Relaxed structures from a DFT study of Ni at the Σ5 (210)[001] symmetric tilt grain boundary in fcc Cu

They can include metastable forms and reference structures, such as a clean host or a free molecule. Learned potentials proposed many of the starting structures, and made any amorphous part.

A periodic cell (Cu180Ni), relaxed in r2SCAN with the first 30 atoms held:
181
Lattice="10.727 0 0 3.5757 7.9954 0 0 0 24.6857" pbc="T T T"
Cu 2.682 3.903 0
Cu 6.257 3.903 0
Cu 9.833 3.903 0
Cu 4.47 7.901 0
Cu 8.045 7.901 0
Cu 11.621 7.901 0
Cu 4.47 2.358 1.133
Cu 8.045 2.358 1.133
Cu 11.621 2.358 1.133
Cu 6.257 6.355 1.133
Cu 9.833 6.355 1.133
Cu 13.409 6.355 1.133
Cu 2.682 0.771 1.672
Cu 6.257 0.771 1.672
Cu 9.833 0.771 1.672
Cu 4.47 4.769 1.672
Cu 8.045 4.769 1.672
Cu 11.621 4.769 1.672
Cu 2.682 0.771 23.013
Cu 6.257 0.771 23.013
Cu 9.833 0.771 23.013
Cu 4.47 4.769 23.013
Cu 8.045 4.769 23.013
Cu 11.621 4.769 23.013
Cu 4.47 2.358 23.553
Cu 8.045 2.358 23.553
Cu 11.621 2.358 23.553
Cu 6.257 6.355 23.553
Cu 9.833 6.355 23.553
Cu 13.409 6.355 23.553
Cu 2.682 3.201 2.553
Cu 6.258 3.202 2.554
Cu 9.833 3.202 2.557
Cu 4.468 7.202 2.553
Cu 8.045 7.201 2.555
Cu 11.622 7.202 2.553
Cu 0.891 1.56 3.398
Cu 4.47 1.558 3.393
Cu 8.047 1.56 3.399
Cu 2.682 5.559 3.391
Cu 6.255 5.561 3.393
Cu 9.833 5.562 3.388
Cu 4.468 3.974 4.138
Cu 8.043 3.976 4.14
Cu 11.623 3.976 4.138
Cu 6.252 7.973 4.146
Cu 9.837 7.971 4.148
Cu 13.408 7.974 4.149
Cu 2.681 2.373 4.948
Cu 6.255 2.372 4.948
Cu 4.464 6.375 4.95
Cu 8.042 6.375 4.95
Cu 11.627 6.375 4.949
Cu 9.833 2.374 4.963
Cu 9.836 4.773 5.737
Cu 0.889 0.768 5.777
Cu 4.468 0.761 5.758
Cu 8.049 0.765 5.777
Cu 2.685 4.768 5.758
Cu 6.248 4.766 5.755
Cu 4.466 3.165 6.53
Cu 8.036 3.163 6.525
Cu 11.631 3.167 6.528
Cu 6.245 7.162 6.54
Cu 9.841 7.157 6.543
Cu 13.41 7.17 6.552
Cu 2.688 1.556 7.344
Cu 6.248 1.552 7.339
Cu 4.463 5.566 7.349
Cu 8.034 5.554 7.33
Cu 11.634 5.566 7.343
Cu 9.831 1.558 7.38
Cu 6.239 3.955 8.14
Cu 9.834 3.973 8.074
Cu 8.043 7.929 8.137
Cu 2.695 3.965 8.15
Cu 4.465 7.96 8.188
Cu 11.622 7.953 8.186
Cu 4.468 2.364 8.907
Cu 8.015 2.37 8.896
Cu 11.647 2.373 8.898
Cu 9.829 6.341 8.916
Cu 6.253 6.357 8.915
Cu 13.411 6.386 8.938
Cu 2.726 0.708 9.733
Cu 6.212 0.704 9.721
Cu 4.47 4.744 9.748
Cu 8.022 4.729 9.722
Cu 11.635 4.731 9.729
Cu 9.826 0.752 9.83
Ni 9.828 3.221 10.349
Cu 2.723 3.168 10.612
Cu 6.217 3.176 10.607
Cu 4.486 7.143 10.648
Cu 8.053 7.128 10.634
Cu 11.587 7.126 10.642
Cu 7.905 1.541 11.165
Cu 1.018 1.552 11.164
Cu 4.477 1.556 11.202
Cu 2.675 5.54 11.2
Cu 9.821 5.509 11.196
Cu 6.266 5.557 11.204
Cu 9.823 2.184 12.34
Cu 4.475 4.012 12.34
Cu 8.035 3.982 12.322
Cu 11.614 3.985 12.322
Cu 13.394 7.798 12.338
Cu 9.788 7.945 12.335
Cu 6.304 7.974 12.336
Cu 1.029 1.549 13.505
Cu 7.894 1.542 13.507
Cu 4.477 1.571 13.477
Cu 2.677 5.546 13.479
Cu 9.82 5.539 13.479
Cu 6.266 5.565 13.474
Cu 4.487 7.149 14.033
Cu 8.047 7.143 14.045
Cu 11.591 7.137 14.04
Cu 2.719 3.179 14.067
Cu 6.22 3.188 14.071
Cu 9.827 3.238 14.337
Cu 9.827 0.753 14.846
Cu 4.471 4.752 14.933
Cu 2.728 0.717 14.95
Cu 6.208 0.711 14.961
Cu 8.014 4.751 14.963
Cu 11.643 4.753 14.955
Cu 13.413 6.395 15.746
Cu 4.468 2.374 15.774
Cu 8.001 2.371 15.789
Cu 11.659 2.375 15.785
Cu 9.828 6.35 15.766
Cu 6.249 6.368 15.767
Cu 2.695 3.971 16.534
Cu 6.238 3.962 16.544
Cu 8.042 7.935 16.546
Cu 4.465 7.967 16.497
Cu 11.621 7.957 16.497
Cu 9.832 3.982 16.616
Cu 2.69 1.56 17.343
Cu 6.245 1.556 17.347
Cu 9.831 1.564 17.301
Cu 4.463 5.572 17.335
Cu 11.635 5.572 17.343
Cu 8.032 5.561 17.355
Cu 6.244 7.168 18.146
Cu 9.839 7.16 18.142
Cu 13.411 7.176 18.133
Cu 4.466 3.169 18.156
Cu 8.033 3.168 18.159
Cu 11.632 3.172 18.156
Cu 0.888 0.772 18.908
Cu 4.468 0.763 18.927
Cu 8.049 0.767 18.907
Cu 2.686 4.772 18.927
Cu 6.247 4.769 18.929
Cu 9.835 4.777 18.948
Cu 2.682 2.375 19.737
Cu 6.255 2.374 19.737
Cu 9.833 2.377 19.721
Cu 4.464 6.378 19.735
Cu 8.041 6.377 19.737
Cu 11.628 6.378 19.736
Cu 4.468 3.976 20.547
Cu 8.043 3.978 20.546
Cu 11.624 3.978 20.545
Cu 6.252 7.976 20.54
Cu 9.837 7.972 20.538
Cu 13.409 7.977 20.536
Cu 0.891 1.561 21.287
Cu 4.47 1.559 21.292
Cu 8.048 1.561 21.286
Cu 2.683 5.56 21.295
Cu 6.254 5.561 21.292
Cu 9.835 5.562 21.297
Cu 2.681 3.202 22.133
Cu 6.258 3.203 22.132
Cu 9.833 3.202 22.128
Cu 4.468 7.203 22.132
Cu 8.045 7.201 22.131
Cu 11.623 7.202 22.132

A slab (Cu179Ni), relaxed in r2SCAN with the first 30 atoms held:
180
Lattice="10.727 0 0 3.5757 7.9954 0 0 0 36.25" pbc="T T F"
Cu 2.678 0.809 16.051
Cu 6.254 0.809 16.051
Cu 9.829 0.809 16.051
Cu 4.466 4.806 16.051
Cu 8.042 4.806 16.051
Cu 11.617 4.806 16.051
Cu 4.466 2.399 16.594
Cu 8.042 2.399 16.594
Cu 11.617 2.399 16.594
Cu 6.254 6.396 16.594
Cu 9.829 6.396 16.594
Cu 13.405 6.396 16.594
Cu 2.678 3.949 17.728
Cu 6.254 3.949 17.728
Cu 9.829 3.949 17.728
Cu 4.466 7.947 17.728
Cu 8.042 7.947 17.728
Cu 11.617 7.947 17.728
Cu 4.466 2.401 18.861
Cu 8.042 2.401 18.861
Cu 11.617 2.401 18.861
Cu 6.254 6.399 18.861
Cu 9.829 6.399 18.861
Cu 13.405 6.399 18.861
Cu 2.678 0.811 19.405
Cu 6.254 0.811 19.405
Cu 9.829 0.811 19.405
Cu 4.466 4.809 19.405
Cu 8.042 4.809 19.405
Cu 11.617 4.809 19.405
Cu 0.885 1.62 6.513
Cu 4.458 1.619 6.504
Cu 8.042 1.618 6.504
Cu 2.673 5.609 6.499
Cu 6.249 5.612 6.496
Cu 9.827 5.615 6.499
Cu 2.666 3.194 7.187
Cu 6.251 3.197 7.168
Cu 9.832 3.197 7.186
Cu 4.461 7.192 7.17
Cu 8.033 7.196 7.174
Cu 11.618 7.195 7.177
Cu 2.668 0.79 7.929
Cu 6.25 0.781 7.917
Cu 9.831 0.791 7.931
Cu 4.462 4.777 7.916
Cu 8.038 4.779 7.917
Cu 11.613 4.769 7.921
Cu 4.466 2.419 8.775
Cu 8.035 2.419 8.776
Ni 11.613 2.42 8.765
Cu 6.248 6.416 8.772
Cu 9.828 6.413 8.775
Cu 13.402 6.414 8.773
Cu 0.886 0.026 9.557
Cu 4.463 0.015 9.564
Cu 8.039 0.017 9.566
Cu 2.667 4.006 9.562
Cu 6.251 4.014 9.564
Cu 9.835 4.006 9.562
Cu 2.668 1.61 10.346
Cu 9.836 1.612 10.348
Cu 6.251 1.605 10.355
Cu 4.461 5.604 10.351
Cu 8.04 5.601 10.352
Cu 11.616 5.604 10.355
Cu 11.617 3.202 11.147
Cu 4.462 3.206 11.159
Cu 8.041 3.206 11.16
Cu 6.249 7.205 11.158
Cu 9.828 7.203 11.161
Cu 13.406 7.206 11.158
Cu 0.889 0.811 11.952
Cu 4.462 0.812 11.951
Cu 8.043 0.814 11.952
Cu 2.676 4.81 11.952
Cu 6.252 4.81 11.953
Cu 9.83 4.809 11.952
Cu 2.675 2.416 12.757
Cu 6.252 2.417 12.758
Cu 9.83 2.417 12.758
Cu 4.464 6.415 12.758
Cu 8.039 6.415 12.757
Cu 11.617 6.416 12.758
Cu 2.676 0.018 13.564
Cu 6.252 0.019 13.564
Cu 9.829 0.018 13.565
Cu 4.464 4.015 13.564
Cu 8.041 4.016 13.564
Cu 11.616 4.014 13.561
Cu 0.89 1.602 14.327
Cu 4.464 1.603 14.327
Cu 8.041 1.603 14.327
Cu 2.677 5.599 14.327
Cu 6.252 5.599 14.328
Cu 9.829 5.601 14.326
Cu 2.678 3.241 15.164
Cu 6.254 3.241 15.162
Cu 9.83 3.242 15.163
Cu 4.466 7.239 15.164
Cu 8.041 7.239 15.162
Cu 11.617 7.239 15.162
Cu 2.678 3.24 20.294
Cu 6.254 3.24 20.294
Cu 9.829 3.24 20.295
Cu 4.466 7.238 20.294
Cu 8.042 7.238 20.294
Cu 11.617 7.238 20.295
Cu 0.89 1.602 21.133
Cu 4.465 1.602 21.133
Cu 8.041 1.602 21.133
Cu 2.677 5.599 21.133
Cu 6.253 5.599 21.133
Cu 9.829 5.599 21.133
Cu 2.677 0.018 21.886
Cu 6.252 0.018 21.886
Cu 9.828 0.018 21.886
Cu 4.464 4.016 21.886
Cu 8.04 4.016 21.886
Cu 11.616 4.016 21.885
Cu 2.676 2.417 22.703
Cu 6.251 2.417 22.703
Cu 9.827 2.417 22.704
Cu 4.463 6.415 22.703
Cu 8.039 6.415 22.703
Cu 11.615 6.415 22.704
Cu 0.888 0.81 23.508
Cu 4.463 0.81 23.507
Cu 8.039 0.81 23.507
Cu 2.675 4.808 23.507
Cu 6.251 4.808 23.507
Cu 9.827 4.808 23.508
Cu 4.463 3.21 24.292
Cu 8.039 3.21 24.292
Cu 11.615 3.211 24.292
Cu 6.251 7.208 24.292
Cu 9.827 7.208 24.293
Cu 13.403 7.208 24.292
Cu 2.675 1.607 25.104
Cu 6.251 1.607 25.103
Cu 9.826 1.607 25.104
Cu 4.463 5.605 25.103
Cu 8.039 5.605 25.103
Cu 11.614 5.605 25.104
Cu 0.887 0.004 25.905
Cu 4.462 0.004 25.905
Cu 8.038 0.004 25.905
Cu 2.674 4.002 25.905
Cu 6.25 4.002 25.905
Cu 9.825 4.002 25.905
Cu 4.461 2.417 26.695
Cu 8.037 2.417 26.694
Cu 11.612 2.417 26.694
Cu 6.249 6.414 26.695
Cu 9.825 6.414 26.695
Cu 13.4 6.414 26.695
Cu 2.673 0.821 27.49
Cu 6.248 0.821 27.49
Cu 9.824 0.821 27.49
Cu 4.461 4.819 27.49
Cu 8.036 4.819 27.49
Cu 11.612 4.819 27.49
Cu 2.672 3.186 28.344
Cu 6.248 3.186 28.344
Cu 9.824 3.186 28.344
Cu 4.46 7.184 28.345
Cu 8.036 7.184 28.344
Cu 11.611 7.184 28.344
Cu 0.885 1.605 29.09
Cu 4.46 1.605 29.09
Cu 8.036 1.605 29.09
Cu 2.672 5.602 29.09
Cu 6.248 5.603 29.09
Cu 9.824 5.602 29.09
Cu 2.672 0.024 29.768
Cu 6.248 0.024 29.768
Cu 9.824 0.023 29.768
Cu 4.46 4.021 29.768
Cu 8.036 4.021 29.768
Cu 11.611 4.021 29.768

A slab (Cu179Ni), relaxed in r2SCAN with the first 30 atoms held:
180
Lattice="10.727 0 0 3.5757 7.9954 0 0 0 36.25" pbc="T T F"
Cu 2.678 0.809 16.051
Cu 6.254 0.809 16.051
Cu 9.829 0.809 16.051
Cu 4.466 4.806 16.051
Cu 8.042 4.806 16.051
Cu 11.617 4.806 16.051
Cu 4.466 2.399 16.594
Cu 8.042 2.399 16.594
Cu 11.617 2.399 16.594
Cu 6.254 6.396 16.594
Cu 9.829 6.396 16.594
Cu 13.405 6.396 16.594
Cu 2.678 3.949 17.728
Cu 6.254 3.949 17.728
Cu 9.829 3.949 17.728
Cu 4.466 7.947 17.728
Cu 8.042 7.947 17.728
Cu 11.617 7.947 17.728
Cu 4.466 2.401 18.861
Cu 8.042 2.401 18.861
Cu 11.617 2.401 18.861
Cu 6.254 6.399 18.861
Cu 9.829 6.399 18.861
Cu 13.405 6.399 18.861
Cu 2.678 0.811 19.405
Cu 6.254 0.811 19.405
Cu 9.829 0.811 19.405
Cu 4.466 4.809 19.405
Cu 8.042 4.809 19.405
Cu 11.617 4.809 19.405
Cu 0.887 1.621 6.489
Cu 4.463 1.621 6.489
Cu 8.039 1.621 6.49
Cu 2.675 5.619 6.489
Cu 6.251 5.618 6.489
Cu 9.826 5.619 6.489
Cu 2.675 3.202 7.163
Cu 6.251 3.202 7.163
Cu 9.826 3.202 7.163
Cu 4.463 7.2 7.163
Cu 8.038 7.2 7.163
Cu 11.614 7.2 7.163
Cu 2.675 0.787 7.912
Cu 6.251 0.787 7.912
Cu 9.826 0.787 7.912
Cu 4.463 4.784 7.912
Cu 8.039 4.784 7.912
Cu 11.614 4.784 7.911
Cu 4.463 2.421 8.767
Cu 8.039 2.421 8.767
Cu 11.614 2.421 8.767
Cu 6.251 6.419 8.766
Cu 9.827 6.418 8.766
Cu 13.402 6.418 8.767
Cu 0.888 0.016 9.559
Cu 4.463 0.016 9.559
Cu 8.039 0.016 9.56
Cu 2.676 4.014 9.559
Cu 6.251 4.014 9.56
Cu 9.827 4.014 9.559
Cu 2.677 1.606 10.35
Cu 9.828 1.606 10.35
Cu 8.04 5.603 10.35
Cu 11.616 5.603 10.35
Cu 6.252 1.606 10.35
Cu 4.465 5.604 10.35
Cu 4.465 3.205 11.157
Cu 8.041 3.205 11.157
Cu 11.616 3.205 11.157
Cu 6.253 7.203 11.157
Cu 9.828 7.203 11.157
Cu 13.404 7.203 11.157
Cu 0.889 0.811 11.952
Cu 4.465 0.811 11.952
Cu 8.041 0.811 11.952
Cu 2.677 4.809 11.952
Cu 6.253 4.809 11.952
Cu 9.829 4.809 11.951
Cu 2.677 2.417 12.756
Cu 6.253 2.417 12.756
Cu 9.828 2.417 12.756
Cu 4.465 6.414 12.756
Cu 8.04 6.414 12.756
Cu 11.616 6.415 12.756
Cu 2.677 0.017 13.564
Cu 6.253 0.017 13.564
Cu 9.828 0.017 13.564
Cu 4.465 4.015 13.564
Cu 8.041 4.015 13.564
Cu 11.616 4.015 13.564
Cu 0.889 1.602 14.326
Cu 4.465 1.602 14.326
Cu 8.041 1.602 14.326
Cu 2.677 5.599 14.327
Cu 6.253 5.599 14.326
Cu 9.829 5.599 14.326
Cu 2.678 3.241 15.162
Cu 6.254 3.241 15.162
Cu 9.829 3.241 15.161
Cu 4.466 7.239 15.162
Cu 8.042 7.239 15.162
Cu 11.617 7.238 15.162
Cu 2.678 3.241 20.294
Cu 6.254 3.24 20.294
Cu 9.83 3.241 20.294
Cu 4.466 7.238 20.294
Cu 8.041 7.238 20.295
Cu 11.617 7.238 20.295
Cu 0.89 1.602 21.131
Cu 4.464 1.602 21.133
Cu 8.041 1.602 21.133
Cu 2.677 5.599 21.132
Cu 6.253 5.599 21.132
Cu 9.829 5.599 21.133
Cu 2.677 0.018 21.885
Cu 6.252 0.019 21.886
Cu 9.828 0.018 21.885
Cu 4.464 4.016 21.886
Cu 8.04 4.016 21.886
Cu 11.616 4.015 21.888
Cu 2.674 2.416 22.703
Cu 6.251 2.417 22.703
Cu 9.829 2.417 22.703
Cu 4.463 6.414 22.703
Cu 8.039 6.415 22.703
Cu 11.615 6.416 22.703
Cu 0.888 0.809 23.504
Cu 4.461 0.81 23.508
Cu 8.042 0.811 23.508
Cu 2.675 4.808 23.507
Cu 6.251 4.807 23.507
Cu 9.829 4.807 23.507
Cu 4.461 3.209 24.292
Cu 8.04 3.209 24.291
Cu 11.615 3.208 24.299
Cu 6.249 7.208 24.292
Cu 9.827 7.207 24.291
Cu 13.404 7.209 24.292
Cu 2.666 1.609 25.105
Cu 6.25 1.605 25.1
Cu 9.835 1.611 25.105
Cu 4.461 5.604 25.103
Cu 8.04 5.602 25.102
Cu 11.615 5.605 25.101
Cu 0.885 0.012 25.904
Cu 4.459 0.002 25.902
Cu 8.04 0.004 25.902
Cu 2.666 3.991 25.902
Cu 6.25 3.998 25.902
Cu 9.833 3.993 25.902
Cu 4.46 2.412 26.689
Cu 8.037 2.413 26.689
Ni 11.611 2.413 26.68
Cu 6.246 6.41 26.693
Cu 9.826 6.41 26.691
Cu 13.4 6.409 26.691
Cu 2.662 0.823 27.478
Cu 6.248 0.818 27.484
Cu 9.833 0.822 27.478
Cu 4.458 4.81 27.483
Cu 8.037 4.814 27.483
Cu 11.613 4.801 27.48
Cu 2.657 3.178 28.323
Cu 6.248 3.178 28.342
Cu 9.837 3.18 28.321
Cu 4.458 7.171 28.337
Cu 8.033 7.18 28.338
Cu 11.615 7.179 28.335
Cu 0.882 1.597 29.057
Cu 4.45 1.597 29.078
Cu 8.046 1.598 29.078
Cu 2.666 5.594 29.083
Cu 6.247 5.59 29.085
Cu 9.829 5.597 29.081
Cu 2.663 0.015 29.759
Cu 6.25 0.021 29.756
Cu 9.83 0.016 29.761
Cu 4.446 4.007 29.754
Cu 8.05 4.009 29.754
Cu 11.61 4.015 29.764

A slab (Cu179Ni), relaxed in r2SCAN with the first 30 atoms held:
180
Lattice="10.727 0 0 3.5757 7.9954 0 0 0 36.25" pbc="T T F"
Cu 2.678 0.809 16.051
Cu 6.254 0.809 16.051
Cu 9.829 0.809 16.051
Cu 4.466 4.806 16.051
Cu 8.042 4.806 16.051
Cu 11.617 4.806 16.051
Cu 4.466 2.399 16.594
Cu 8.042 2.399 16.594
Cu 11.617 2.399 16.594
Cu 6.254 6.396 16.594
Cu 9.829 6.396 16.594
Cu 13.405 6.396 16.594
Cu 2.678 3.949 17.728
Cu 6.254 3.949 17.728
Cu 9.829 3.949 17.728
Cu 4.466 7.947 17.728
Cu 8.042 7.947 17.728
Cu 11.617 7.947 17.728
Cu 4.466 2.401 18.861
Cu 8.042 2.401 18.861
Cu 11.617 2.401 18.861
Cu 6.254 6.399 18.861
Cu 9.829 6.399 18.861
Cu 13.405 6.399 18.861
Cu 2.678 0.811 19.405
Cu 6.254 0.811 19.405
Cu 9.829 0.811 19.405
Cu 4.466 4.809 19.405
Cu 8.042 4.809 19.405
Cu 11.617 4.809 19.405
Cu 0.887 1.621 6.49
Cu 4.463 1.621 6.49
Cu 8.038 1.621 6.49
Cu 2.675 5.619 6.49
Cu 6.25 5.619 6.49
Cu 9.826 5.619 6.49
Cu 2.675 3.202 7.163
Cu 6.25 3.202 7.163
Cu 9.826 3.202 7.163
Cu 4.463 7.2 7.163
Cu 8.038 7.2 7.163
Cu 11.614 7.2 7.163
Cu 2.675 0.787 7.912
Cu 6.25 0.787 7.912
Cu 9.826 0.787 7.912
Cu 4.463 4.785 7.912
Cu 8.038 4.785 7.912
Cu 11.614 4.785 7.912
Cu 4.463 2.421 8.767
Cu 8.039 2.421 8.767
Cu 11.614 2.421 8.767
Cu 6.251 6.419 8.767
Cu 9.826 6.419 8.767
Cu 13.402 6.419 8.767
Cu 0.888 0.017 9.56
Cu 4.463 0.017 9.56
Cu 8.039 0.017 9.56
Cu 2.676 4.014 9.56
Cu 6.251 4.014 9.56
Cu 9.827 4.014 9.56
Cu 2.677 1.606 10.35
Cu 6.252 1.606 10.35
Cu 9.828 1.606 10.35
Cu 4.464 5.604 10.35
Cu 8.04 5.604 10.35
Cu 11.616 5.604 10.35
Cu 4.465 3.206 11.158
Cu 8.04 3.206 11.157
Cu 11.616 3.206 11.157
Cu 6.253 7.203 11.158
Cu 9.828 7.203 11.158
Cu 13.404 7.203 11.158
Cu 0.889 0.811 11.952
Cu 4.465 0.811 11.952
Cu 8.04 0.811 11.952
Cu 2.677 4.809 11.952
Cu 6.253 4.809 11.952
Cu 9.828 4.809 11.952
Cu 2.677 2.417 12.756
Cu 6.253 2.417 12.757
Cu 9.828 2.417 12.757
Cu 4.465 6.415 12.757
Cu 8.04 6.415 12.757
Cu 11.616 6.414 12.757
Cu 2.677 0.017 13.564
Cu 6.253 0.017 13.564
Cu 9.828 0.017 13.564
Cu 4.465 4.015 13.564
Cu 8.04 4.015 13.564
Cu 11.616 4.015 13.564
Cu 0.889 1.601 14.326
Cu 4.465 1.601 14.327
Cu 8.04 1.601 14.326
Cu 2.677 5.599 14.327
Cu 6.253 5.599 14.327
Cu 9.828 5.599 14.327
Cu 2.678 3.241 15.162
Cu 6.254 3.241 15.162
Cu 9.829 3.241 15.162
Cu 4.466 7.238 15.162
Cu 8.042 7.238 15.162
Cu 11.617 7.238 15.162
Cu 2.678 3.24 20.294
Cu 6.254 3.24 20.294
Cu 9.83 3.24 20.295
Cu 4.466 7.238 20.294
Cu 8.041 7.238 20.295
Cu 11.617 7.238 20.294
Cu 0.89 1.601 21.132
Cu 4.465 1.601 21.133
Cu 8.041 1.602 21.132
Cu 2.678 5.599 21.133
Cu 6.253 5.599 21.133
Cu 9.828 5.599 21.132
Cu 2.676 0.018 21.886
Cu 6.252 0.018 21.886
Cu 9.828 0.018 21.885
Cu 4.464 4.014 21.886
Cu 8.04 4.015 21.886
Cu 11.616 4.016 21.885
Cu 2.675 2.417 22.703
Cu 6.251 2.416 22.703
Cu 9.828 2.418 22.703
Cu 4.464 6.414 22.704
Cu 8.039 6.415 22.703
Cu 11.615 6.414 22.702
Cu 0.888 0.81 23.508
Cu 4.463 0.809 23.508
Cu 8.04 0.81 23.506
Cu 2.676 4.807 23.509
Cu 6.25 4.807 23.507
Cu 9.827 4.807 23.508
Cu 4.463 3.208 24.294
Cu 8.038 3.209 24.293
Cu 11.615 3.21 24.293
Cu 6.25 7.207 24.293
Cu 9.827 7.208 24.291
Cu 13.404 7.208 24.292
Cu 2.675 1.606 25.105
Cu 6.251 1.607 25.105
Cu 9.826 1.607 25.101
Cu 4.463 5.602 25.106
Cu 8.037 5.604 25.101
Cu 11.614 5.605 25.101
Cu 0.885 0.002 25.904
Cu 4.46 0.003 25.906
Cu 8.04 0.004 25.901
Cu 2.675 3.998 25.907
Cu 6.249 3.998 25.906
Cu 9.825 3.999 25.903
Cu 4.46 2.414 26.699
Cu 8.041 2.418 26.697
Cu 11.608 2.415 26.696
Cu 6.249 6.41 26.697
Cu 9.824 6.416 26.689
Cu 13.4 6.409 26.694
Cu 2.666 0.817 27.489
Cu 6.254 0.821 27.488
Cu 9.824 0.823 27.485
Cu 4.461 4.812 27.493
Cu 8.043 4.814 27.483
Cu 11.605 4.808 27.482
Ni 9.824 3.194 28.294
Cu 4.455 7.17 28.345
Cu 8.039 7.185 28.345
Cu 11.613 7.179 28.331
Cu 2.665 3.176 28.351
Cu 6.256 3.181 28.35
Cu 0.852 1.603 29.078
Cu 4.462 1.599 29.087
Cu 8.066 1.608 29.078
Cu 2.654 5.583 29.088
Cu 6.264 5.593 29.09
Cu 9.826 5.593 29.071
Cu 2.66 0.026 29.76
Cu 6.264 0.025 29.759
Cu 4.461 4.018 29.764
Cu 8.077 3.996 29.752
Cu 11.569 3.99 29.753
Cu 13.394 7.994 29.764
